Relaxed structures: amorphous Si27Te37Se26S10

A learned potential made each cell by melting and quenching, and DFT then relaxed it at 0 K.

A cell of the glass, with its volume free (10 S, 26 Se, 27 Si and 37 Te atoms), relaxed in r2SCAN+rVV10:
100
Lattice="14.9597 0 0 0 14.9597 0 0 0 14.9597" pbc="T T T"
Te 13.49 11.096 0.332
Se 2.008 8.302 0.425
Si 7.032 6.429 0.506
Se 14.385 14.44 0.588
Si 14.498 1.726 0.844
Se 1.735 2.401 0.836
Te 5.914 4.203 0.871
Si 0.028 7.393 1.131
Te 6.406 14.747 1.079
Se 5.322 11.144 1.625
Te 10.404 5.082 1.835
Se 0.16 5.284 1.907
Se 1.581 11.692 2.125
Se 11.471 14.068 2.114
Si 1.586 9.423 2.378
Se 13.14 2.372 2.603
Te 11.085 7.918 2.711
Te 7.941 1.241 2.835
Te 7.07 7.419 2.824
Si 6.192 12.931 2.776
S 14.681 8.557 2.9
Si 3.612 11.335 3.127
Si 5.828 5.276 3.177
Si 9.594 14.4 3.442
Te 8.467 12.151 3.587
Si 12.63 0.411 3.666
Te 3.382 5.238 3.72
Te 11.87 10.656 3.931
Te 3.704 2.496 3.968
Se 3.178 9.252 4.026
Te 14.869 14.378 4.334
Te 4.385 13.224 4.582
Se 7.069 4.288 4.812
Si 11.438 7.045 5.035
Te 10.747 0.707 5.321
Se 10.675 4.881 5.268
S 13.481 6.689 5.66
Si 5.393 3.036 5.787
Se 13.807 3.05 6.097
Si 11.357 10.232 6.298
Si 12.589 4.943 6.528
Se 10.25 8.248 6.581
Si 0.024 14.283 6.842
Te 6.537 1.036 6.911
Te 6.437 7.805 6.91
Se 9.994 11.935 7.027
Te 1.549 12.315 7.157
Te 4.028 4.337 7.454
Se 13.268 10.132 7.577
S 13.033 13.95 7.648
S 1.094 0.948 7.825
Se 7.967 4.59 8.029
Si 14.653 2.507 8.16
Si 5.967 5.706 8.232
Te 2.624 8.317 8.234
Te 5.489 11.536 8.357
Si 4.992 9.071 8.505
S 12.015 5.363 8.563
Si 13.295 12.097 8.722
Si 7.338 2.541 8.783
Se 0.6 4.4 9.118
Si 9.963 11.784 9.287
Se 9.32 1.724 9.597
Se 13.044 2.076 9.729
Si 13.392 4.341 9.843
Te 0.63 12.085 9.759
Se 8.45 13.392 9.888
Se 8.883 9.933 10.107
Si 7.2 11.487 10.235
S 5.819 2.914 10.278
S 11.832 12.112 10.301
Te 5.56 6.073 10.705
Te 14.565 8.345 10.738
Se 5.573 8.64 10.671
Te 2.339 8.66 10.976
Te 9.776 3.671 11.112
S 4.402 14.638 11.08
Si 5.584 1.356 11.703
S 12.903 5.116 11.772
Se 0.923 0.513 12.104
Si 14.425 6.508 12.432
Se 7.536 0.563 12.528
Te 5.993 11.674 12.496
Si 3.107 0.334 12.68
Te 1.699 5.467 13.038
Te 11.1 14.543 12.958
Te 0.19 11.619 13.141
Se 4.155 2.287 13.212
Te 8.398 2.85 13.451
Te 7.587 9.896 13.815
Si 0.867 13.962 13.819
Te 11.267 10.314 13.931
Te 5.57 7.866 14.038
Se 13.677 3.045 14.142
Te 9.621 12.492 14.221
S 2.964 13.924 14.31
Te 9.362 6.028 14.45
Te 13.08 7.285 14.425
Te 10.406 1.282 14.933
Si 0.566 4.173 14.898

A cell of the glass, with its volume free (10 S, 26 Se, 27 Si and 37 Te atoms), relaxed in r2SCAN+rVV10:
100
Lattice="15.0269 0 0 0 15.0269 0 0 0 15.0269" pbc="T T T"
Te 9.735 7.999 0.319
Te 7.166 9.002 0.349
Si 2.886 7.115 0.922
Se 12.018 14.8 1.178
Te 5.664 13.92 1.272
S 4.767 6.294 1.52
Te 3.207 1.73 1.57
Si 10.041 0.765 1.66
Te 14.363 4.145 1.65
Si 14.384 8.152 2.142
Se 6.73 2.364 2.481
Te 10.646 3.028 2.527
Se 13.704 10.29 2.589
Te 1.837 3.912 2.787
Si 7.038 0.148 2.995
S 8.081 5.646 3.098
Te 1.664 7.605 3.081
S 9.063 14.563 3.122
Te 12.547 6.833 3.294
Si 8.409 3.577 3.5
Si 4.68 13.186 3.464
Se 10.121 10.337 3.611
Se 4.614 10.912 3.771
Si 12.126 9.225 3.88
S 2.632 13.601 3.972
Te 13.995 1.057 4.116
Se 6.064 14.365 4.896
Si 2.88 11.765 5.03
Se 12.37 13.044 5.008
Si 7.7 5.784 5.217
Te 4.338 3.988 5.401
Se 0.939 10.642 5.448
Te 1.239 1.847 5.496
Te 5.332 6.577 5.549
Si 11.059 11.248 5.504
Se 8.205 3.625 5.784
Te 12.742 4.233 6.149
Se 12.383 9.497 6.134
Si 12.642 1.74 6.152
Te 7.76 9.222 6.221
Se 9.174 7.109 6.316
Te 10.257 1.018 6.436
Si 11.251 13.79 6.866
S 3.601 11.952 7.042
Se 9.68 12.128 7.098
Si 2.067 10.509 7.437
Te 0.938 0.022 7.629
Te 2.632 4.035 7.621
Te 3.003 8.242 7.956
Si 13.627 0.797 8.086
Si 12.497 4.514 8.618
Te 4.479 0.377 8.651
Te 6.599 9.241 8.705
Te 7.115 14.51 8.653
Se 12.531 13.888 8.752
Te 13.752 6.692 8.981
Te 6.523 3.417 9.074
Se 10.691 9.054 9.09
Te 4.42 5.176 9.398
Se 10.41 5.165 9.378
Se 0.951 10.897 9.407
Te 13.059 2.426 9.929
Si 11.485 7.095 9.984
Si 8.679 9.452 10.134
Si 2.413 9.278 10.172
Te 3.854 13.22 10.182
Se 8.797 11.54 11.07
Te 7.511 0.148 11.242
Se 4.167 10.097 11.439
Te 7.584 4.088 11.49
Te 1.811 4.153 11.453
Se 14.964 13.883 11.477
Se 12.552 11.02 11.601
Se 1.601 7.764 11.668
Se 8.257 7.837 11.686
Te 3.094 1.69 12.091
Se 11.874 7.196 12.244
Te 5.293 13.898 12.405
Si 10.431 10.811 12.503
Si 13.156 12.983 12.534
S 11.604 14.48 12.492
Te 14.327 4.403 12.609
Se 4.956 6.652 12.828
Si 3.497 8.39 12.832
Si 10.091 8.481 12.875
Te 5.912 3.182 13.577
Si 0.356 14.17 13.716
S 2.374 13.93 14.334
S 0.023 1.145 14.388
Si 2.162 1.075 14.392
Si 10.732 14.162 14.399
S 14.019 12.739 14.496
Se 8.991 0.629 14.641
S 2.166 5.634 14.583
Te 7.779 4.944 14.713
Si 0.039 5.612 14.69
Te 14.169 7.977 14.701
Te 10.208 11.745 14.83
Si 6.035 6.783 14.861
Se 3.145 9.183 14.942

A cell of the glass, with its volume free (10 S, 26 Se, 27 Si and 37 Te atoms), relaxed in r2SCAN+rVV10:
100
Lattice="14.9347 0 0 0 14.9347 0 0 0 14.9347" pbc="T T T"
Te 3.385 11.626 0.206
Te 5.257 1.065 0.328
Si 5.866 12.004 0.546
Te 0.825 8.6 0.58
Te 3.452 7.557 0.669
Se 9.684 12.342 1.014
Te 2.703 1.391 1.23
Te 7.169 6.431 1.227
Si 8.821 10.237 1.179
Se 8.92 2.772 1.333
Se 11.556 0.499 1.754
Se 6.649 10.283 1.904
Te 6.251 14.043 1.986
Te 12.862 4.222 2.137
Si 10.92 2.597 2.442
Se 10.142 8.909 2.488
Te 7.091 4.035 2.599
Te 0.546 9.078 3.267
Te 3.121 3.062 3.384
Te 2.343 13.239 3.44
Te 14.683 14.063 3.932
Te 1.172 6.584 4.215
Si 10.087 9.725 4.633
Te 5.174 1.639 4.704
Se 10.655 2.779 4.731
Se 11.343 14.113 4.821
S 8.097 6.847 4.942
S 3.973 9.322 5.028
Se 8.586 11.417 5.024
Se 4.683 5.72 5.059
Te 11.861 6.503 5.162
S 11.931 10.706 5.178
S 7.963 0.051 5.484
Si 3.174 7.414 5.545
Si 9.974 0.802 5.627
Te 0.214 3.13 5.76
Si 10.566 12.21 5.84
Si 0.296 0.588 5.933
Si 9.787 7.79 5.919
Si 2.645 13.049 5.893
Te 5.114 12.715 6.096
Si 6.599 6.083 6.302
S 2.246 0.094 6.645
Se 1.419 11.378 6.865
Si 3.213 9.931 6.956
Si 5.449 2.622 7.068
Se 7.225 4.082 7.226
Te 13.281 6.146 7.48
Si 8.07 0.18 7.633
Se 13.676 0.271 7.62
S 9.969 1.169 7.738
Se 6.138 7.781 7.698
Se 2.422 7.904 7.674
Si 14.001 2.521 7.883
Se 3.454 3.312 7.966
Te 9.914 8.568 8.315
Te 5.022 11.05 8.316
Te 11.974 3.899 8.359
Te 10.728 12.323 8.358
Se 6.229 1.069 8.596
Te 8.14 12.972 8.928
Te 9.195 6.206 9.539
Si 6.813 7.087 9.755
Te 2.644 14.499 9.777
Si 3.035 2.05 9.881
Te 0.499 2.709 10.14
Te 1.109 5.416 10.249
Se 5.382 5.503 10.561
Te 6.797 9.281 10.936
Se 11.77 14.901 11.073
Se 13.44 11.586 11.211
S 12.708 5.524 11.5
S 11.339 8.588 11.67
Se 3.982 2.601 11.775
Te 10.052 3.318 12.033
Te 0.351 8.496 11.997
Si 14.613 6.046 12.227
S 10.112 11.882 12.316
Si 11.959 12.968 12.289
Si 13.053 9.649 12.377
Te 3.185 11.724 12.42
Te 3.542 14.565 12.429
Si 5.325 6.226 12.75
Si 10.767 1.053 12.845
Te 4.998 8.697 13.079
Si 11.71 4.802 13.225
Te 8.467 0.263 13.388
Se 6.765 12.059 13.378
Te 7.439 5.295 13.682
Si 10.851 8.44 13.744
Si 8.891 12.783 13.84
Te 3.381 5.247 14.016
Se 14.233 1.834 14.113
Se 8.704 9.11 14.128
S 14.928 5.283 14.218
Se 12.89 13.398 14.332
Si 12.322 0.666 14.547
Si 13.351 3.877 14.605
Se 12.503 9.796 14.597
Se 10.909 6.359 14.694

A cell of the glass, with its volume free (10 S, 26 Se, 27 Si and 37 Te atoms), relaxed in r2SCAN+rVV10:
100
Lattice="14.9605 0 0 0 14.9605 0 0 0 14.9605" pbc="T T T"
Se 11.151 2.259 0.044
Te 7.009 12.119 0.426
Si 11.06 0.071 0.648
Se 13.456 7.478 1.012
Te 7.45 7.775 1.14
Te 2.979 4.633 1.246
Si 0.168 9.02 1.285
Se 10.983 11.361 1.528
Te 13.27 14.188 1.548
Te 14.544 1.647 1.775
Si 4.434 2.663 1.8
Si 9.046 12.523 1.887
Te 6.886 3.225 2.04
Se 9.33 14.789 2.123
Se 14.237 10.903 2.182
Se 11.479 5.021 2.37
Te 2.222 8.81 2.756
Se 2.184 13.062 2.842
Si 12.228 7.134 2.941
S 10.305 8.15 3.065
Te 6.562 6.468 3.385
Si 1.223 11.033 3.385
Si 10.47 10.254 3.514
Se 3.979 1.915 3.935
Te 8.271 11.405 4.004
Si 6.167 2.461 4.348
Se 10.859 1.989 4.434
Si 11.153 4.262 4.502
Se 7.282 0.597 5.013
Te 14.916 3.277 5.002
Te 12.255 13.189 5.009
Te 3.04 5.792 5.102
Te 13.547 7.275 5.107
Si 1.936 13.342 5.098
S 0.693 0.116 5.406
Te 6.866 8.163 5.547
Te 4.555 9.6 5.495
Te 12.021 10.468 5.464
Se 9.537 5.446 5.583
Si 13.081 4.847 5.658
Se 0.987 11.33 5.653
Si 9.112 1.655 5.907
S 6.277 3.915 5.974
Te 4.265 13.62 5.989
Si 1.737 4.208 6.547
Si 8.337 3.786 6.598
Te 2.8 7.97 6.833
Si 1.152 0.803 7.424
Te 3.15 2.308 7.491
Te 12.044 14.264 7.48
Te 9.374 14.81 7.645
S 12.358 4.546 7.65
Se 0.851 5.409 8.276
Si 3.623 13.038 8.321
Te 7.62 11.067 8.435
Te 4.965 5.568 8.638
Si 14.096 3.973 8.739
Se 14.465 1.709 8.797
Se 8.725 4.306 8.814
Te 1.242 13.653 8.816
S 3.776 10.982 8.899
Te 7.885 8.482 9.341
Se 5.293 13.928 9.616
Te 14.584 8.969 9.81
Si 5.59 11.658 9.837
Si 6.755 4.407 10.008
S 10.966 10.657 10.053
Se 13.244 4.47 10.791
Te 4.407 7.263 10.754
Si 9.752 9.123 10.929
Se 6.293 2.403 11.028
Se 1.131 10.725 10.955
Si 12.498 9.523 11.053
Se 11.374 7.522 11.232
Se 10.049 1.229 11.265
Se 8.345 13.076 11.508
Te 1.949 6.421 11.681
Te 2.116 3.648 11.81
Te 7.189 5.962 11.997
Si 8.277 2.333 12.198
Te 5.399 10.705 12.157
Si 14.626 3.436 12.286
Te 2.296 13.673 12.299
Se 14.128 1.248 12.725
Se 9.154 4.368 12.689
Si 9.263 14.712 12.796
S 12.909 10.585 12.872
Si 0.072 10.775 12.986
Si 7.648 11.507 13.034
Te 9.215 9.589 13.352
S 7.866 0.987 13.838
Se 0.379 12.874 13.844
S 10.761 13.709 13.931
Te 4.436 13.892 13.95
S 13.951 4.348 14.122
Se 1.1 9.087 14.138
Te 4.894 5.074 14.17
Si 13.428 2.34 14.619
Te 3.516 1.51 14.749
Te 5.071 7.76 14.722

A cell of the glass, with its volume free (10 S, 26 Se, 27 Si and 37 Te atoms), relaxed in r2SCAN+rVV10:
100
Lattice="15.1033 0 0 0 15.1033 0 0 0 15.1033" pbc="T T T"
Si 6.474 14.661 0.241
Te 1.95 9.543 0.343
Te 9.056 9.661 0.369
Se 12.613 10.944 0.62
Te 14.151 14.709 0.583
Si 12.189 13.192 0.673
Se 8.537 4.967 0.967
Se 10.324 1.747 1.146
Se 4.42 14.665 1.272
S 8.014 13.98 1.574
Te 11.891 6.939 2.153
Si 8.922 3.152 2.301
Se 5.596 11.043 2.264
S 11.425 13.602 2.634
Si 9.624 5.981 2.738
Se 6.9 2.18 2.855
Si 4.772 13.082 2.851
Si 11.059 0.592 2.984
Te 2.331 8.641 2.97
Te 1.325 2.096 3.052
Si 7.728 0.111 3.312
S 8.488 7.681 3.389
S 2.824 12.537 3.516
Si 3.742 10.58 3.574
Se 12.614 1.909 3.994
Se 9.865 4.175 4.119
Te 11.294 10.561 4.17
S 9.508 0.367 4.469
Te 14.637 0.379 4.472
Te 15.079 5.201 4.637
Se 3.968 4.306 4.692
Te 12.214 7.99 4.657
Te 6.188 13.932 4.847
Si 1.828 3.54 5.039
Si 7.976 7.636 5.466
Se 5.926 6.715 5.784
Te 4.101 9.808 5.95
Se 7.757 9.824 6.043
Se 7.227 3.196 6.247
Te 12.874 13.546 6.19
Te 3.971 0.745 6.324
Si 9.913 10.54 6.27
Si 4.964 3.073 6.366
Te 0.182 10.206 6.57
Te 0.585 13.011 6.714
Se 9.259 6.348 6.85
Te 14.774 6.952 6.852
Si 7.212 5.34 7.094
Se 9.448 12.64 7.122
Te 3.582 12.228 7.177
Te 1.793 2.334 7.291
Te 2.025 5.855 8.032
Se 11.029 9.614 8.039
Te 10.212 0.937 8.323
Se 12.156 4.485 8.352
Si 12.311 14.604 8.381
Te 4.398 3.883 8.734
Te 3.165 8.244 8.947
Si 1.209 9.84 8.859
Si 10.305 11.59 8.98
Se 6.596 5.252 9.257
Te 13.938 1.14 9.441
Si 11.802 2.498 9.445
Te 6.565 12.969 9.484
S 14.633 9.195 10.016
Te 2.572 11.685 9.975
Te 12.243 12.776 10.096
Si 11.852 5.127 10.517
Se 10.157 6.681 10.467
Te 8.434 11.209 10.666
Se 13.963 5.826 11.098
S 7.892 1.056 11.427
S 11.244 3.261 11.382
Se 4.621 0.693 11.529
Si 6.535 14.462 11.469
Se 2.439 4.098 11.825
Se 2.109 7.67 12.048
Si 0.405 9.209 11.97
Te 11.247 9.948 12.005
Te 1.625 0.083 12.362
Si 6.289 1.91 12.541
S 6.009 4.032 12.495
Si 10.343 7.627 12.533
Te 1.103 11.478 12.628
Te 13.983 0.117 12.925
Si 1.688 2.461 13.24
Si 13.679 6.608 13.224
Si 4.064 4.232 13.431
S 14.037 8.689 13.439
Te 8.053 8.083 13.454
Te 6.659 12.96 13.505
Te 14.399 2.902 13.846
Se 11.522 6.224 13.942
Se 10.656 13.305 14.069
Si 2.073 7.314 14.302
Si 10.831 11.013 14.272
Se 6.735 1.749 14.754
Te 4.346 6.348 14.769
Se 3.296 2.609 14.852
Te 0.127 5.628 15.02

A cell of the glass, with its volume free (10 S, 26 Se, 27 Si and 37 Te atoms), relaxed in r2SCAN+rVV10:
100
Lattice="14.9543 0 0 0 14.9543 0 0 0 14.9543" pbc="T T T"
Se 2.612 6.573 0.392
Se 13.802 8.748 0.5
Te 4.628 2.961 0.64
Si 11.554 8.321 0.563
Te 6.262 7.906 0.734
Si 8.01 12.93 0.738
Si 4.667 12.478 0.831
Se 0.87 13.928 0.785
Te 14.633 2.849 1.089
S 6.504 11.508 1.282
Te 7.802 5.677 1.364
Te 12.018 0.07 1.539
Se 3.039 11.065 1.614
Te 7.786 0.364 1.68
Se 9.759 12.153 1.99
Se 10.812 4.029 2.073
Si 12.476 2.439 2.303
Si 2.388 13.168 2.306
Se 4.387 14.248 2.282
Te 13.493 11.216 2.542
S 10.846 8.338 2.579
Te 14.47 7.404 2.745
Si 9.927 14.335 2.725
Te 6.018 4.228 2.769
Se 1.996 4.126 3.462
Si 12.671 9.016 3.494
Si 10.643 3.564 4.326
Se 1.41 13.14 4.336
Te 3.911 7.222 4.412
Se 12.63 2.473 4.59
Te 8.516 2.191 4.747
Te 7.984 8.319 4.807
Te 12.753 12.722 4.801
Se 4.016 1.226 4.974
Si 2.232 5.566 5.23
Te 9.782 14.742 5.219
Si 2.361 2.769 5.259
Te 4.18 10.865 5.304
S 12.161 9.035 5.585
Si 2.287 14.831 5.637
Se 0.607 1.416 5.681
Te 14.8 6.357 5.691
Te 10.759 5.408 6.022
Te 8.056 5.856 6.045
Te 6.689 11.721 6.088
S 0.449 10.268 6.17
Si 13.29 10.75 6.223
Si 4.107 8.637 6.469
S 2.842 4.214 6.771
Si 7.354 9.387 6.991
Si 0.492 8.361 7.122
S 2.567 13.725 7.429
Se 6.037 0.199 7.603
S 5.698 8.376 7.874
Te 12.641 0.911 7.985
Se 2.545 8.051 8.028
Se 12.669 11.447 8.302
Si 6.605 13.087 8.323
Se 9.19 2.146 8.653
Te 9.019 12.639 8.683
Si 4.076 14.591 8.739
Se 14.064 8.056 8.911
Te 8.905 9.726 8.936
Te 0.234 1.207 9.445
Si 14.113 10.256 9.609
Te 6.327 4.592 9.657
Se 4.904 12.6 9.71
Si 11.123 1.649 9.768
Se 1.283 11.057 9.791
Te 14.682 3.871 9.941
Te 8.723 6.515 9.895
Te 3.289 1.365 10.272
Si 7.9 2.832 10.429
Te 11.737 3.877 10.843
Te 11.335 7.765 10.868
Se 6.886 0.957 11.301
Te 10.904 14.768 11.489
Te 2.063 7.482 11.631
S 13.425 10.565 11.601
Si 0.383 11.515 11.846
Se 9.304 3.683 12.12
Se 0.472 13.761 12.211
Te 7.783 7.41 12.384
Se 4.416 8.167 12.42
Si 14.725 3.784 12.517
Si 8.678 0.29 12.572
Si 10.176 7.885 13.028
Se 1.982 3.619 13.069
Se 14.251 5.913 13.25
Te 8.078 12.861 13.196
Si 1.577 5.853 13.439
Te 5.52 4.438 13.493
Te 4.235 13.304 13.454
S 1.36 10.812 13.601
Te 13.345 2.028 13.681
Si 1.761 12.909 13.89
Si 4.598 6.712 14.181
Se 10.492 9.847 14.191
Te 8.888 2.06 14.365
S 10.915 6.525 14.548
